Relaxed point defects in Sr3Te2Be2O3 (R32)

Each is one defect in a periodic cell, named by the atoms that it adds and removes. Nearby atoms may have rearranged, and its site needn't be the most stable one. Unless it was free, the lattice is the bulk crystal's, which may come from another functional.

Be in place of one O atom (Be13O17Sr18Te12, charge +2), loosely relaxed in r2SCAN:
60
Lattice="4.8547 -8.4086 0 2.4274 1.4014 11.1455 -9.7094 -8.4086 0" pbc="T T T"
Sr -4.86 -16.742 0.018
Sr -7.232 -12.581 0.05
Te -4.678 -11.248 1.784
Te 0.062 -11.178 1.846
Te -7.268 -6.832 1.799
Te -2.436 -6.996 1.878
Te 2.374 -6.969 1.913
Te 0.338 -2.439 2.362
Sr -6.555 -9.408 3.457
Sr -4.832 -5.563 3.738
Sr -4.915 -13.999 3.785
Sr -2.369 -9.85 3.817
Sr 2.32 -9.772 3.809
Sr -0.087 -5.591 3.842
Be 0.839 -1.517 4.831
O 1.404 -0.063 5.233
O -5.84 -7.308 5.372
Be -7.357 -7.118 5.352
O -0.937 -12.513 5.535
Be -4.868 -11.26 5.527
Be -0.04 -11.249 5.545
Be -2.46 -7.022 5.547
O 3.865 -4.03 5.546
O -3.115 -14.147 5.57
Be -2.465 -12.717 5.588
O -3.358 -11.47 5.551
O 1.497 -11.371 5.588
O -5.456 -9.85 5.614
O -0.647 -9.834 5.605
Be -4.835 -8.449 5.635
Be -0.04 -8.415 5.638
O -3.33 -8.287 5.595
O 1.496 -8.237 5.61
O -0.929 -7.165 5.575
O 3.893 -7.152 5.64
Be 2.357 -6.962 5.557
O -3.133 -5.638 5.58
O 1.72 -5.547 5.57
Be 2.347 -4.147 5.564
O 1.401 -2.839 5.572
Be 4.732 -8.38 5.712
Be -2.518 -4.241 5.717
O -0.983 -4.097 5.766
Be -0.16 -2.888 5.758
Sr -2.466 -9.87 7.341
Sr -4.958 -5.682 7.301
Sr 2.263 -9.81 7.403
Sr -0.018 -5.697 7.403
Sr 4.805 -5.52 7.365
Sr 2.55 -1.433 7.423
Te 4.885 -8.424 9.113
Te -2.453 -12.612 9.244
Te -2.462 -4.222 9.176
Te -4.877 -8.402 9.273
Te -0.024 -8.405 9.256
Te 2.413 -4.144 9.296
Sr 0.06 -11.19 11.043
Sr -2.4 -6.953 11.055
Sr 2.431 -6.985 11.135
Sr -0.095 -2.832 11.068

Be in place of one O atom (Be13O17Sr18Te12, charge +4), loosely relaxed in r2SCAN:
60
Lattice="4.8547 -8.4086 0 2.4274 1.4014 11.1455 -9.7094 -8.4086 0" pbc="T T T"
Sr -7.199 -12.585 0.05
Sr -4.827 -16.696 0.058
Te -4.702 -11.251 1.838
Te 0.053 -11.171 1.769
Te -2.528 -7.053 1.787
Te -7.292 -6.829 1.815
Te 2.336 -6.953 1.871
Te 0.216 -2.324 2.664
Sr -6.522 -9.387 3.47
Sr -0.257 -5.796 3.63
Sr 2.125 -9.687 3.737
Sr -4.839 -5.568 3.711
Sr -4.869 -14.019 3.756
Sr -2.343 -9.859 3.818
Be 0.913 -1.563 4.929
O -5.883 -7.369 5.354
Be -7.372 -7.12 5.413
O 1.239 -0.099 5.424
O -5.707 -12.455 5.507
O -0.894 -12.526 5.512
O 1.575 -11.372 5.499
Be 0.021 -11.281 5.506
Be -4.783 -11.236 5.496
O -0.974 -7.198 5.518
Be -2.5 -7.035 5.513
O -3.12 -5.634 5.531
O 1.573 -5.263 5.538
O -3.106 -14.153 5.633
Be -2.421 -12.72 5.599
O -3.284 -11.451 5.585
O -5.453 -9.877 5.628
O -0.542 -9.843 5.603
Be -4.847 -8.476 5.637
Be -0.039 -8.39 5.631
O -3.351 -8.298 5.602
O 1.478 -8.081 5.626
Be 2.292 -6.782 5.593
Be -2.437 -4.252 5.615
Be 0.521 -3.963 5.581
Be 2.545 -4.031 5.567
O 1.517 -2.777 5.649
O 3.823 -6.946 5.707
O -0.899 -4.197 5.651
Be 4.849 -7.899 6.17
Sr -4.945 -5.707 7.274
Sr -2.437 -9.853 7.352
Sr 2.059 -9.858 7.395
Sr -0.23 -5.842 7.499
Sr 4.883 -5.243 7.461
Sr 2.597 -1.416 7.492
Te 4.779 -8.381 8.708
Te -2.564 -4.242 9.146
Te -2.403 -12.594 9.291
Te -4.892 -8.4 9.337
Te -0.086 -8.447 9.302
Te 2.335 -4.14 9.261
Sr -0.209 -2.909 10.966
Sr 0.034 -11.194 11.088
Sr -2.49 -6.999 11.061
Sr 2.367 -6.976 11.058

Be in place of one O atom (Be13O17Sr18Te12, charge -2, atomic moments summing to 0.7 μB), loosely relaxed in r2SCAN:
60
Lattice="4.8547 -8.4086 0 2.4274 1.4014 11.1455 -9.7094 -8.4086 0" pbc="T T T"
Sr 4.818 -8.406 0.342
Te -0.118 -11.263 1.835
Te -7.109 -6.921 1.841
Te 2.222 -6.879 1.844
Te -4.834 -11.279 1.909
Te -2.442 -7.028 1.941
Te -0.044 -2.934 1.881
Be -0.163 -1.041 3.377
Sr 1.99 -9.703 3.692
Sr -4.856 -14.343 3.801
Sr -7.139 -9.737 3.836
Sr -4.846 -5.587 3.849
Sr -2.461 -9.815 3.859
Sr 0.011 -5.566 3.851
Be 4.928 -8.553 5.331
Be 0.067 -2.671 5.395
O -0.89 -3.928 5.512
O 1.597 -3.004 5.472
O -3.028 -14.032 5.57
O -5.68 -12.551 5.576
Be -2.418 -12.627 5.638
O -0.883 -12.457 5.63
O -3.293 -11.37 5.612
Be -4.831 -11.271 5.591
O 1.514 -11.311 5.596
Be -0.015 -11.187 5.609
O -0.676 -9.793 5.614
O 1.49 -8.278 5.632
O -3.302 -8.227 5.647
O -5.706 -7.166 5.603
O -0.889 -7.112 5.643
Be 2.433 -7.071 5.607
Be -7.238 -7.019 5.6
Be -2.414 -6.967 5.587
O -3.031 -5.553 5.591
O 1.844 -5.648 5.586
Be 2.496 -4.245 5.569
Be -2.411 -4.129 5.59
O -5.43 -9.847 5.715
Be -4.831 -8.427 5.715
Be -0.037 -8.388 5.723
O -8.126 -8.246 5.697
O 3.937 -7.354 5.723
Sr 2.622 -9.77 7.293
Sr 4.887 -5.75 7.331
Sr 0.022 -5.438 7.306
Sr -2.481 -9.827 7.387
Sr -4.833 -5.608 7.368
Sr 2.279 -1.452 7.36
Te 0.017 -8.384 9.189
Te -2.431 -4.192 9.24
Te 2.444 -4.237 9.245
Te -2.441 -12.653 9.271
Te -4.895 -8.387 9.304
Te 4.874 -8.365 9.462
Sr -4.859 -11.19 11.133
Sr -0.037 -11.222 11.1
Sr -2.408 -7.03 11.143
Sr 2.381 -6.996 11.138
Sr -0.032 -2.829 11.128

Be in place of one O atom (Be13O17Sr18Te12, charge -4), loosely relaxed in r2SCAN:
60
Lattice="4.8547 -8.4086 0 2.4274 1.4014 11.1455 -9.7094 -8.4086 0" pbc="T T T"
Sr -4.829 -8.427 0.01
Sr -0.063 -8.415 0.111
Sr 4.783 -8.426 0.342
Te -0.093 -11.38 1.78
Te 2.27 -6.794 1.78
Te -4.802 -11.254 1.926
Te -7.177 -6.961 1.862
Te -2.51 -6.963 1.898
Te 0.038 -2.943 1.914
Be -0.282 -1.145 3.466
Sr 1.839 -9.524 3.589
Sr -4.894 -14.374 3.822
Sr -7.177 -9.763 3.837
Sr -2.344 -9.755 3.813
Sr 0.019 -5.652 3.825
Sr -4.856 -5.594 3.806
Be 4.92 -8.622 5.402
Be 0.088 -2.677 5.441
O -3.026 -14.021 5.546
O 1.524 -11.298 5.544
O -3.049 -5.543 5.543
Be -2.402 -4.119 5.533
O -0.876 -3.966 5.474
O 1.624 -3.023 5.532
O -5.645 -12.561 5.572
Be -2.409 -12.612 5.616
O -0.87 -12.465 5.601
Be -4.811 -11.262 5.578
O -3.271 -11.347 5.593
Be -0.004 -11.188 5.615
O -3.309 -8.221 5.631
O -5.711 -7.17 5.577
Be 2.443 -7.08 5.647
Be -7.242 -7.016 5.58
Be -2.425 -6.954 5.594
O 1.871 -5.657 5.575
Be 2.527 -4.253 5.581
O -5.439 -9.854 5.74
O -0.678 -9.807 5.724
Be -4.838 -8.436 5.682
Be -0.052 -8.388 5.724
O 1.48 -8.263 5.666
O -8.124 -8.245 5.678
O -0.908 -7.105 5.708
O 3.941 -7.376 5.77
Sr 2.609 -9.773 7.27
Sr 4.909 -5.754 7.348
Sr -4.828 -5.609 7.343
Sr 0.044 -5.399 7.297
Sr -2.499 -9.802 7.388
Sr 2.261 -1.442 7.384
Te -2.413 -12.653 9.241
Te 0.016 -8.369 9.233
Te 2.48 -4.263 9.237
Te -2.446 -4.198 9.221
Te -4.904 -8.361 9.303
Te 4.862 -8.356 9.499
Sr -0.051 -11.219 11.102
Sr -4.819 -11.139 11.115
Sr -0.01 -2.833 11.11

Be in place of one O atom (Be13O17Sr18Te12, charge +3, atomic moments summing to 0.4 μB), loosely relaxed in r2SCAN:
60
Lattice="4.8547 -8.4086 0 2.4274 1.4014 11.1455 -9.7094 -8.4086 0" pbc="T T T"
Sr -4.825 -16.719 0.018
Sr -7.194 -12.587 0.06
Te -4.675 -11.266 1.807
Te 0.067 -11.167 1.784
Te -2.461 -7.02 1.843
Te -7.288 -6.827 1.806
Te 2.389 -6.997 1.855
Te 0.288 -2.386 2.563
Sr -6.571 -9.382 3.463
Sr -4.848 -5.56 3.724
Sr -4.922 -14.015 3.806
Sr -2.358 -9.869 3.823
Sr 2.229 -9.735 3.761
Sr -0.07 -5.738 3.765
Be 0.861 -1.434 4.963
O -5.835 -7.31 5.366
Be -7.338 -7.1 5.424
O 1.39 -0.047 5.426
O -0.936 -12.517 5.517
O 1.518 -11.403 5.52
Be -0.023 -11.274 5.518
Be -4.864 -11.24 5.5
Be -2.472 -7.047 5.534
O 1.704 -5.516 5.543
O 3.853 -3.997 5.539
Be -0.096 -3.109 5.483
O -3.114 -14.143 5.618
Be -2.459 -12.715 5.599
O -3.362 -11.476 5.578
O -5.463 -9.841 5.598
O -0.599 -9.849 5.605
Be -4.829 -8.45 5.624
Be -0.03 -8.418 5.645
O -3.325 -8.318 5.592
O 1.508 -8.208 5.603
O -0.941 -7.192 5.56
Be 2.367 -6.924 5.591
O -3.169 -5.678 5.56
Be -2.53 -4.296 5.628
O -0.992 -4.215 5.627
Be 2.348 -4.133 5.563
O 1.397 -2.791 5.628
O 3.899 -7.079 5.711
Be 4.875 -8.095 6.147
Sr -2.441 -9.86 7.343
Sr -4.966 -5.692 7.287
Sr 2.164 -9.864 7.379
Sr -0.037 -5.709 7.381
Sr 4.824 -5.334 7.404
Sr 2.629 -1.483 7.464
Te 4.865 -8.406 8.809
Te -2.493 -4.25 9.143
Te -2.425 -12.6 9.267
Te -4.87 -8.409 9.318
Te -0.029 -8.407 9.254
Te 2.403 -4.138 9.336
Sr 0.053 -11.178 11.045
Sr -0.168 -2.89 11.019
Sr -2.408 -6.968 11.051
Sr 2.389 -6.986 11.098

Be in place of one O atom (Be13O17Sr18Te12, charge -1, atomic moments summing to 0.4 μB), loosely relaxed in r2SCAN:
60
Lattice="4.8547 -8.4086 0 2.4274 1.4014 11.1455 -9.7094 -8.4086 0" pbc="T T T"
Sr -2.471 -4.252 0.012
Sr 4.816 -8.423 0.345
Te -0.121 -11.261 1.833
Te -7.127 -6.926 1.846
Te 2.227 -6.895 1.828
Te -4.843 -11.272 1.911
Te -2.453 -7.05 1.934
Te -0.039 -2.946 1.917
Be -0.177 -1.087 3.457
Sr 1.953 -9.697 3.694
Sr -4.869 -14.265 3.786
Sr -0.014 -5.613 3.848
Sr -2.464 -9.822 3.856
Sr -7.113 -9.705 3.855
Sr -4.85 -5.587 3.852
Be 4.953 -8.462 5.264
Be 0.085 -2.726 5.289
O 1.586 -2.97 5.54
O -3.033 -14.03 5.56
Be -2.414 -12.63 5.635
O -5.697 -12.528 5.582
O -0.88 -12.461 5.632
O -3.292 -11.375 5.611
Be -4.825 -11.265 5.594
O 1.521 -11.311 5.599
Be -0.013 -11.195 5.601
O -0.663 -9.796 5.595
O 1.491 -8.26 5.637
O -3.296 -8.225 5.649
O -5.71 -7.168 5.606
O -0.89 -7.119 5.638
Be -7.242 -7.014 5.611
Be -2.413 -6.967 5.583
Be 2.434 -7.048 5.587
O 1.83 -5.629 5.574
O -3.018 -5.55 5.58
Be 2.481 -4.227 5.597
Be -2.403 -4.128 5.605
O -0.873 -3.924 5.558
O -5.414 -9.838 5.72
Be -4.82 -8.417 5.718
Be -0.037 -8.39 5.718
O -8.127 -8.244 5.745
O 3.941 -7.312 5.693
Sr 2.562 -9.765 7.281
Sr 4.892 -5.742 7.326
Sr 0.023 -5.501 7.318
Sr -2.477 -9.837 7.382
Sr -4.827 -5.608 7.367
Sr 2.392 -1.423 7.381
Te 0.009 -8.4 9.188
Te -2.413 -4.187 9.225
Te -2.446 -12.675 9.281
Te -4.894 -8.385 9.317
Te 2.427 -4.222 9.254
Te 4.858 -8.435 9.384
Sr -4.852 -11.202 11.134
Sr -0.045 -11.233 11.093
Sr -2.411 -7.032 11.138
Sr 2.374 -7.008 11.118

Be in place of one O atom (Be13O17Sr18Te12, charge -3, atomic moments summing to 0.4 μB), loosely relaxed in r2SCAN:
60
Lattice="4.8547 -8.4086 0 2.4274 1.4014 11.1455 -9.7094 -8.4086 0" pbc="T T T"
Sr -4.825 -8.428 0.008
Sr -0.036 -8.398 -0.001
Sr 2.412 -4.186 0.005
Sr 4.809 -8.395 0.317
Te -0.12 -11.267 1.848
Te -7.111 -6.92 1.842
Te 2.22 -6.872 1.841
Te -4.831 -11.294 1.919
Te -2.435 -7.008 1.939
Te -0.038 -2.911 1.869
Be -0.151 -0.985 3.329
Sr 2.014 -9.713 3.687
Sr -4.859 -14.393 3.809
Sr -2.469 -9.81 3.846
Sr -7.155 -9.748 3.83
Sr -4.843 -5.593 3.842
Sr 0.029 -5.538 3.849
Be 4.916 -8.613 5.393
O -0.901 -3.932 5.491
O 1.598 -3.02 5.471
Be 0.063 -2.65 5.46
O -3.029 -14.033 5.572
O -5.669 -12.561 5.579
Be -2.419 -12.626 5.637
O -0.884 -12.46 5.625
O -3.29 -11.366 5.609
Be -4.829 -11.275 5.586
O 1.509 -11.31 5.593
Be -0.02 -11.185 5.6
O -0.686 -9.791 5.609
O 1.488 -8.288 5.624
O -3.303 -8.226 5.64
O -5.707 -7.167 5.604
O -0.889 -7.105 5.647
Be 2.433 -7.084 5.622
Be -7.241 -7.024 5.598
Be -2.413 -6.962 5.589
O 1.852 -5.659 5.592
O -3.042 -5.553 5.595
Be 2.505 -4.252 5.569
Be -2.416 -4.128 5.583
O -5.431 -9.851 5.706
Be -4.834 -8.431 5.702
Be -0.039 -8.386 5.713
O -8.125 -8.25 5.683
O 3.933 -7.374 5.743
Sr 2.619 -9.765 7.314
Sr 4.88 -5.76 7.336
Sr 0.027 -5.402 7.303
Sr -2.482 -9.816 7.384
Sr -4.836 -5.61 7.369
Sr 2.251 -1.457 7.364
Te 0.006 -8.381 9.197
Te -2.439 -4.188 9.25
Te 2.457 -4.249 9.227
Te -2.441 -12.641 9.252
Te -4.889 -8.388 9.3
Te 4.89 -8.342 9.473
Sr -0.031 -11.221 11.096
Sr -0.014 -2.818 11.112

Be in place of one Te atom (Be13O18Sr18Te11, charge +2), relaxed in r2SCAN:
60
Lattice="4.8547 -8.4086 0 2.4274 1.4014 11.1455 -9.7094 -8.4086 0" pbc="T T T"
Be 2.417 -9.81 0.657
Te -4.896 -11.269 1.845
Te 0.277 -11.067 1.758
Te 2.409 -7.279 1.762
Te -0.236 -2.654 1.752
Te -7.266 -6.952 1.853
Te -2.448 -7.04 1.859
Sr -7.285 -9.759 3.736
Sr -4.826 -5.599 3.745
Sr -4.88 -14.069 3.767
Sr -2.388 -9.81 3.757
Sr -0.039 -5.585 3.754
Sr 2.456 -9.808 4.013
Be -4.85 -11.202 5.418
O -3.065 -14.006 5.496
Be -2.429 -12.605 5.515
O -5.749 -12.453 5.5
O -0.901 -12.45 5.459
O -3.325 -11.357 5.497
Be -0.004 -11.209 5.527
O -5.488 -9.801 5.465
O -0.619 -9.803 5.521
Be -4.846 -8.398 5.512
O -3.317 -8.258 5.483
O -0.89 -7.154 5.492
O -5.744 -7.15 5.488
Be -7.272 -6.992 5.479
Be -2.424 -7.009 5.45
O -3.049 -5.604 5.516
O 1.797 -5.601 5.457
Be 2.43 -4.201 5.508
O -0.899 -4.032 5.518
O 1.537 -2.949 5.452
Be 0.001 -8.4 5.603
O -8.174 -8.242 5.602
O 3.959 -7.164 5.634
Be 2.426 -6.998 5.565
Be -2.426 -4.207 5.623
Be 0.014 -2.799 5.567
O 1.519 -11.371 5.677
Be 4.868 -8.401 5.684
O 1.533 -8.24 5.686
O -0.599 -1.4 5.799
Sr -4.849 -5.599 7.248
Sr 4.891 -5.493 7.236
Sr 2.501 -1.448 7.213
Sr -2.453 -9.793 7.252
Sr -0.012 -5.642 7.255
Sr 2.367 -9.838 7.42
Te 2.441 -4.204 9.145
Te -2.424 -12.589 9.178
Te -4.882 -8.425 9.166
Te -0.049 -8.413 9.222
Te -2.434 -4.242 9.214
Sr -4.864 -11.213 11.048
Sr -7.107 -6.877 11.033
Sr 2.235 -6.909 11.045
Sr 0 -3.027 11.045
Sr 0.003 -11.204 11.09
Sr -2.46 -7.039 11.115

Be in place of one Te atom (Be13O18Sr18Te11, charge +4), loosely relaxed in r2SCAN:
60
Lattice="4.8547 -8.4086 0 2.4274 1.4014 11.1455 -9.7094 -8.4086 0" pbc="T T T"
Be 2.437 -9.795 1.285
Te 0.392 -11.003 1.615
Te 2.43 -7.409 1.615
Te -0.336 -2.582 1.595
Te -4.919 -11.304 1.823
Te -2.492 -7.071 1.94
Te -7.201 -6.901 1.869
Sr -4.868 -14.082 3.736
Sr -7.26 -9.734 3.685
Sr -2.413 -9.843 3.774
Sr -4.832 -5.602 3.775
Sr -0.077 -5.562 3.774
Sr 2.501 -9.818 4.193
O -5.769 -12.432 5.434
O -0.91 -12.443 5.418
Be -4.849 -11.197 5.351
O -5.47 -9.792 5.379
O 1.796 -5.602 5.399
Be 2.413 -4.195 5.422
O 1.521 -2.942 5.362
O -3.066 -14.014 5.456
Be -2.431 -12.614 5.489
O -3.336 -11.373 5.503
Be -0.021 -11.21 5.533
O -0.607 -9.797 5.501
Be -4.833 -8.391 5.481
O -3.305 -8.263 5.477
O -5.74 -7.151 5.481
O -0.883 -7.143 5.487
Be -7.267 -6.998 5.474
Be -2.418 -7.013 5.453
O -3.04 -5.608 5.515
O -0.917 -3.995 5.496
Be 0 -8.39 5.61
O -8.164 -8.251 5.609
O 3.961 -7.17 5.627
Be 2.428 -6.989 5.581
Be -2.434 -4.213 5.641
Be 0.018 -2.784 5.613
O 1.497 -11.387 5.721
Be 4.884 -8.396 5.743
O 1.532 -8.229 5.739
O -0.58 -1.395 5.958
Sr 2.563 -1.495 7.129
Sr -2.455 -9.792 7.249
Sr -4.849 -5.603 7.238
Sr -0.014 -5.645 7.248
Sr 4.897 -5.402 7.169
Sr 2.276 -9.878 7.497
Te -2.427 -12.613 9.139
Te -4.908 -8.431 9.137
Te 2.436 -4.212 9.138
Te -0.056 -8.401 9.237
Te -2.433 -4.26 9.231
Sr -4.809 -11.19 10.949
Sr -0.045 -11.211 11.041
Sr -2.482 -7.074 11.11
Sr -6.901 -6.773 11.059
Sr 2.073 -6.836 11.088
Sr -0.025 -3.216 11.084

Be in place of one Te atom (Be13O18Sr18Te11, charge -2, atomic moments summing to 0.5 μB), relaxed in r2SCAN:
60
Lattice="4.8547 -8.4086 0 2.4274 1.4014 11.1455 -9.7094 -8.4086 0" pbc="T T T"
Sr -4.839 -8.379 -0.001
Te -4.863 -11.198 1.887
Te -0.026 -11.219 1.9
Te -7.309 -7.025 1.868
Te -2.402 -6.981 1.853
Te 2.421 -6.976 1.884
Te 0.029 -2.827 1.944
Sr -4.849 -13.996 3.81
Sr -2.433 -9.782 3.789
Sr 2.414 -9.794 3.807
Sr -4.848 -5.61 3.8
Sr -0.011 -5.622 3.815
Sr -7.286 -9.826 3.855
O -3.329 -11.354 5.542
Be 0 -11.206 5.526
O -8.192 -8.248 5.532
O 3.946 -7.167 5.465
Be -7.295 -7.003 5.525
Be -2.442 -6.998 5.541
Be 2.42 -7.004 5.52
Be -0.004 -2.809 5.542
O -0.639 -1.409 5.511
O -3.065 -14.01 5.578
Be -2.44 -12.607 5.617
O -0.904 -12.456 5.579
O 1.528 -11.354 5.56
Be -4.866 -11.218 5.558
O -5.499 -9.815 5.61
O -0.648 -9.807 5.551
Be -4.871 -8.415 5.627
Be -0.012 -8.408 5.617
Be 4.841 -8.413 5.594
O -3.341 -8.247 5.561
O 1.512 -8.246 5.553
O -5.762 -7.161 5.564
O -0.913 -7.159 5.595
O -3.076 -5.598 5.576
O 1.791 -5.6 5.588
Be -2.434 -4.194 5.63
O -0.9 -4.063 5.596
O 3.959 -4.064 5.575
O 1.525 -2.953 5.625
Be 2.43 -4.197 5.65
Sr -2.439 -9.81 7.318
Sr -4.886 -5.611 7.331
Sr 2.496 -9.737 7.382
Sr 4.812 -5.75 7.389
Sr 0.023 -5.611 7.355
Sr 2.331 -1.318 7.43
Te -2.438 -12.576 9.24
Te -4.8 -8.403 9.243
Te -0.069 -8.428 9.239
Be 4.846 -8.389 9.186
Te -2.46 -4.217 9.231
Te 2.448 -4.172 9.241
Sr 2.578 -7.098 10.943
Sr 0.027 -2.574 10.976
Sr 2.287 1.286 11.011
Sr -0.006 -11.214 11.13
Sr 4.835 -2.793 11.129

Be in place of one Te atom (Be13O18Sr18Te11, charge -4), loosely relaxed in r2SCAN:
60
Lattice="4.8547 -8.4086 0 2.4274 1.4014 11.1455 -9.7094 -8.4086 0" pbc="T T T"
Te -7.299 -7.028 1.847
Te -4.844 -11.196 1.891
Te -2.416 -6.986 1.876
Te 2.425 -6.933 1.929
Te 0.033 -2.852 1.929
Te -0.073 -11.232 1.96
Sr -4.831 -14.018 3.809
Sr -7.3 -9.844 3.836
Sr -2.442 -9.775 3.793
Sr 2.421 -9.781 3.784
Sr -4.858 -5.607 3.809
Sr -0.004 -5.621 3.832
O -8.19 -8.248 5.444
O 3.946 -7.163 5.437
O -0.639 -1.411 5.436
O -5.747 -12.473 5.539
O 1.531 -11.346 5.545
Be -4.866 -11.219 5.548
Be 0.004 -11.198 5.54
O 1.511 -8.244 5.534
Be -7.296 -7.01 5.522
Be 2.424 -7.004 5.529
Be -0.006 -2.806 5.544
O -3.048 -14.006 5.566
Be -2.435 -12.602 5.634
O -0.898 -12.451 5.622
O -3.324 -11.347 5.554
O -5.494 -9.815 5.578
O -0.654 -9.8 5.567
Be -4.872 -8.418 5.632
Be -0.008 -8.402 5.639
Be 4.844 -8.412 5.602
O -3.339 -8.243 5.592
O -5.758 -7.162 5.561
O -0.914 -7.149 5.63
Be -2.443 -6.989 5.573
O -3.088 -5.593 5.592
O 1.788 -5.6 5.614
Be -2.441 -4.189 5.64
Be 2.436 -4.198 5.64
O -0.905 -4.065 5.604
O 1.524 -2.961 5.605
Sr -2.43 -9.807 7.357
Sr 2.592 -9.729 7.413
Sr 4.81 -5.793 7.428
Sr -4.934 -5.643 7.378
Sr 0.054 -5.559 7.403
Sr 2.27 -1.297 7.447
Be 4.835 -8.414 9.142
Te -0.058 -8.418 9.241
Te -2.507 -4.268 9.23
Te -2.415 -12.524 9.252
Te -4.79 -8.432 9.251
Te 2.483 -4.162 9.272
Sr 6.996 -7.16 10.895
Sr 2.678 -7.13 10.892
Sr 0.004 -2.518 10.893
Sr 0.012 -11.205 11.126
Sr -2.413 -6.989 11.131
Sr 4.837 -2.807 11.127

Be in place of one Te atom (Be13O18Sr18Te11, charge +3, atomic moments summing to 0.3 μB), loosely relaxed in r2SCAN:
60
Lattice="4.8547 -8.4086 0 2.4274 1.4014 11.1455 -9.7094 -8.4086 0" pbc="T T T"
Be 2.432 -9.799 0.998
Te 0.346 -11.027 1.721
Te 2.419 -7.368 1.718
Te -0.302 -2.604 1.701
Te -4.907 -11.285 1.838
Te -2.465 -7.05 1.894
Te -7.23 -6.927 1.862
Sr -7.277 -9.742 3.712
Sr -4.827 -5.604 3.749
Sr -4.875 -14.079 3.758
Sr -2.397 -9.825 3.764
Sr -0.053 -5.573 3.762
Sr 2.476 -9.816 4.088
O -0.905 -12.449 5.431
Be -4.849 -11.199 5.379
O -5.48 -9.796 5.419
Be -2.422 -7.011 5.449
O 1.796 -5.603 5.425
O 1.529 -2.947 5.402
O -3.065 -14.009 5.472
Be -2.429 -12.608 5.496
O -5.76 -12.441 5.463
O -3.329 -11.364 5.496
Be -0.015 -11.21 5.529
O -0.616 -9.801 5.514
Be -4.841 -8.394 5.493
O -3.312 -8.26 5.474
O -0.888 -7.151 5.486
O -5.741 -7.148 5.478
Be -7.269 -6.994 5.474
O -3.046 -5.607 5.512
Be 2.421 -4.2 5.459
O -0.908 -4.017 5.507
Be 0 -8.397 5.606
O -8.17 -8.245 5.603
O 3.959 -7.167 5.639
Be 2.426 -6.996 5.575
Be -2.431 -4.211 5.632
Be 0.015 -2.794 5.588
O 1.506 -11.382 5.702
Be 4.874 -8.401 5.712
O 1.532 -8.237 5.711
O -0.59 -1.4 5.883
Sr -4.854 -5.598 7.242
Sr 4.896 -5.44 7.193
Sr 2.533 -1.472 7.16
Sr -2.457 -9.797 7.253
Sr -0.007 -5.644 7.255
Sr 2.315 -9.865 7.449
Te 2.432 -4.21 9.144
Te -2.43 -12.598 9.16
Te -4.9 -8.425 9.153
Te -0.047 -8.407 9.229
Te -2.428 -4.246 9.221
Sr -4.838 -11.198 10.992
Sr -7.014 -6.831 11.049
Sr -0.018 -11.202 11.062
Sr -2.471 -7.058 11.107
Sr 2.177 -6.886 11.063
Sr -0.011 -3.097 11.071

Be in place of one Te atom (Be13O18Sr18Te11, charge +1, atomic moments summing to 0.3 μB), relaxed in r2SCAN:
60
Lattice="4.8547 -8.4086 0 2.4274 1.4014 11.1455 -9.7094 -8.4086 0" pbc="T T T"
Be 2.23 -9.7 0.581
Te -4.831 -11.226 1.835
Te 0.152 -11.066 1.752
Te 2.352 -7.205 1.765
Te -7.277 -6.982 1.864
Te -2.48 -6.992 1.876
Te 0.058 -2.851 1.888
Sr -4.874 -14.033 3.746
Sr -7.265 -9.814 3.755
Sr -2.4 -9.803 3.773
Sr -4.85 -5.586 3.767
Sr -0.006 -5.612 3.774
Sr 2.495 -9.837 3.882
O -3.065 -14.006 5.492
Be -2.425 -12.607 5.536
O -5.741 -12.462 5.508
O -0.894 -12.455 5.493
O -3.319 -11.358 5.511
Be -4.847 -11.208 5.457
Be 0.002 -11.206 5.512
O -5.484 -9.806 5.512
O -0.63 -9.808 5.533
Be -4.849 -8.401 5.547
O -3.32 -8.256 5.51
O -0.893 -7.161 5.516
O 3.962 -7.167 5.541
O -5.744 -7.149 5.504
Be -7.273 -6.993 5.469
Be -2.424 -7.006 5.475
Be 2.428 -7.011 5.516
O -3.054 -5.601 5.524
O 1.805 -5.608 5.503
Be 2.436 -4.204 5.549
O -0.891 -4.043 5.526
O 1.55 -2.949 5.531
Be 0.022 -2.807 5.537
O 1.532 -11.361 5.601
Be 0.004 -8.409 5.587
Be 4.868 -8.406 5.611
O 1.539 -8.262 5.591
O -8.172 -8.242 5.562
Be -2.421 -4.202 5.598
O -0.605 -1.403 5.678
Sr 4.874 -5.574 7.249
Sr 2.458 -1.393 7.241
Sr -2.452 -9.816 7.271
Sr -4.847 -5.602 7.271
Sr -0.008 -5.615 7.259
Sr 2.406 -9.813 7.352
Te 2.433 -4.157 9.148
Te -2.434 -12.643 9.201
Te -4.874 -8.422 9.191
Te -0.059 -8.422 9.196
Te -2.402 -4.2 9.228
Sr 2.152 -6.85 10.995
Sr -4.838 -11.223 11.098
Sr 0.002 -11.217 11.08
Sr -7.198 -7.033 11.103
Sr -2.468 -7.014 11.095
Sr 0.065 -2.852 11.111
